Relaxed surfaces of RbN6Hf5 (P-3m1)

Miller indices refer to the conventional cell with roughly a = 3.2 Å, c = 17.2 Å. A slab's termination, or an adsorbate's site, needn't be the most stable one. Unless it was free, the lattice is the bulk crystal's, which may come from another functional.

A (0001) slab (10 Hf, 12 N and 2 Rb atoms), relaxed in r2SCAN:
24
Lattice="3.2345 0 0 0 5.6023 0 0 0 33.0804" pbc="T T F"
Rb 0 0.085 8.042
N 1.617 4.695 10.245
N 0 1.845 10.296
Hf 0 3.726 11.142
Hf 1.617 0.943 11.226
N 1.617 2.814 12.665
N 0 5.594 12.684
Hf 0 1.874 13.975
Hf 1.617 4.668 13.963
N 1.617 0.933 15.22
N 0 3.736 15.222
Hf 0 0.001 16.538
Hf 1.617 2.801 16.542
N 0 1.868 17.86
N 1.617 4.667 17.858
Hf 1.617 0.927 19.105
Hf 0 3.736 19.117
N 1.617 2.81 20.396
N 0 5.589 20.416
Hf 0 1.858 21.855
Hf 1.617 4.677 21.938
N 1.617 0.956 22.784
N 0 3.708 22.835
Rb 1.617 2.716 25.039

A (01-13) slab (25 Hf, 30 N and 5 Rb atoms), relaxed in r2SCAN with the first 21 atoms held:
60
Lattice="3.2345 0 0 -1.6172 19.1255 0 0 0 28.1979" pbc="T T F"
Hf 0 7.049 11.886
N 1.617 8.594 12.17
Hf 0 10.178 12.434
N 1.617 11.762 12.699
Hf 0 13.308 12.983
N 1.617 14.896 13.245
N 0 3.703 13.523
Hf 0 16.595 13.454
Rb 1.617 1.231 13.693
Hf 1.617 4.992 13.931
N 1.617 17.884 13.862
N 0 6.691 14.14
Hf 1.617 8.279 14.403
N 0 9.825 14.686
Hf 1.617 11.409 14.951
N 0 12.993 15.215
Hf 1.617 14.538 15.499
N 0 16.127 15.761
N 1.617 4.934 16.039
Hf 1.617 17.825 15.97
Rb 0 2.462 16.209
Rb 0 17.91 7.89
Hf 0 10.949 8.139
N 1.617 12.436 8.212
N 0 1.316 8.468
Hf 0 14.013 8.644
N 1.617 15.373 8.783
Hf 1.617 2.465 8.889
N 0 4.327 9.188
Hf 1.617 5.761 9.514
N 0 7.312 9.661
Hf 1.617 8.883 9.904
N 0 10.495 10.227
Hf 1.617 12.046 10.493
N 0 13.701 10.737
Hf 1.617 15.43 10.905
N 1.617 2.425 10.979
Rb 1.617 19.039 10.978
N 0 16.662 11.348
Hf 0 3.685 11.414
N 1.617 5.425 11.596
N 0 19.115 16.375
Hf 0 6.155 16.463
N 1.617 7.884 16.664
Hf 0 9.517 16.881
N 1.617 11.039 17.172
Hf 0 12.568 17.391
N 1.617 14.218 17.731
Hf 0 15.924 18.168
N 1.617 17.313 18.202
Hf 1.617 0.069 18.444
N 0 6.229 18.6
N 0 1.225 18.819
Hf 1.617 7.562 18.759
N 0 9.132 19.184
Hf 1.617 10.68 19.255
Rb 1.617 3.697 19.382
N 0 12.152 19.687
Hf 1.617 13.812 19.821
N 0 15.062 20.025

A (01-13) slab (25 Hf, 30 N and 5 Rb atoms), relaxed in r2SCAN with the first 21 atoms held:
60
Lattice="3.2345 0 0 -1.6172 19.1255 0 0 0 28.2166" pbc="T T F"
N 0 16.653 11.894
Hf 0 3.762 11.963
N 1.617 5.46 12.172
Hf 0 7.049 12.434
N 1.617 8.594 12.718
Hf 0 10.178 12.983
N 1.617 11.762 13.247
Hf 0 13.308 13.531
N 1.617 14.896 13.793
Hf 0 16.595 14.002
N 0 3.703 14.071
Rb 1.617 1.231 14.241
N 1.617 17.884 14.411
Hf 1.617 4.992 14.48
N 0 6.691 14.688
Hf 1.617 8.279 14.951
N 0 9.825 15.234
Hf 1.617 11.409 15.499
N 0 12.993 15.764
Hf 1.617 14.538 16.047
N 0 16.127 16.309
Hf 0 7.916 8.165
N 1.617 9.383 8.191
Rb 0 17.906 8.464
Hf 0 10.882 8.682
N 1.617 12.451 8.763
N 0 1.283 9.058
Hf 0 14.01 9.159
N 1.617 15.362 9.32
Hf 1.617 2.435 9.459
N 0 4.319 9.722
Hf 1.617 5.705 9.897
N 0 7.353 10.25
Hf 1.617 8.96 10.503
N 0 10.551 10.798
Hf 1.617 12.08 11.055
N 0 13.699 11.256
N 1.617 2.475 11.533
Hf 1.617 15.428 11.454
Rb 1.617 19.06 11.568
Hf 1.617 17.901 16.513
N 1.617 4.916 16.581
N 1.617 0.032 16.944
Rb 0 2.546 16.947
Hf 0 6.15 17.02
N 1.617 7.872 17.23
Hf 0 9.501 17.406
N 1.617 11.074 17.786
Hf 0 12.715 18.145
N 1.617 14.288 18.257
Hf 0 15.831 18.407
N 1.617 17.267 18.733
Hf 0 19.117 19.034
N 0 6.174 19.153
Hf 1.617 7.529 19.307
N 0 1.14 19.46
N 0 9.072 19.683
Hf 1.617 10.721 19.874
Rb 1.617 3.654 20.035
N 0 11.974 20.063

A (01-12) slab (20 Hf, 24 N and 4 Rb atoms), relaxed in r2SCAN:
48
Lattice="3.2345 0 0 0 18.0707 0 0 0 28.2503" pbc="T T F"
N 1.617 9.892 8.266
Hf 0 11.144 8.577
N 1.617 12.758 8.946
Rb 0 0.115 9.393
Hf 0 14.231 9.53
N 1.617 15.567 9.872
Hf 1.617 9.059 10.121
N 1.617 2.508 10.336
N 0 10.543 10.62
Hf 0 3.587 10.896
Hf 1.617 12.054 11.177
N 1.617 5.396 11.444
N 0 13.663 11.553
Hf 0 6.76 11.802
Hf 1.617 15.344 11.968
N 1.617 8.33 12.379
N 0 16.495 12.596
Rb 1.617 0.85 12.665
Hf 0 9.91 12.798
N 0 3.319 12.961
N 1.617 11.424 13.346
Hf 1.617 4.503 13.57
Hf 0 12.959 13.72
N 0 6.211 13.996
N 1.617 14.465 14.254
Hf 1.617 7.717 14.53
Hf 0 16.173 14.68
N 0 9.252 14.904
N 1.617 17.357 15.289
Hf 1.617 10.766 15.452
Rb 0 1.755 15.585
N 1.617 4.181 15.654
N 0 12.346 15.871
Hf 0 5.332 16.282
Hf 1.617 13.916 16.449
N 1.617 7.013 16.698
N 0 15.28 16.806
Hf 0 8.622 17.073
Hf 1.617 17.089 17.355
N 1.617 10.133 17.63
N 0 0.098 17.914
Hf 0 11.617 18.129
N 0 5.109 18.379
Hf 1.617 6.445 18.721
Rb 1.617 2.49 18.857
N 0 7.918 19.304
Hf 1.617 9.532 19.673
N 0 10.784 19.984
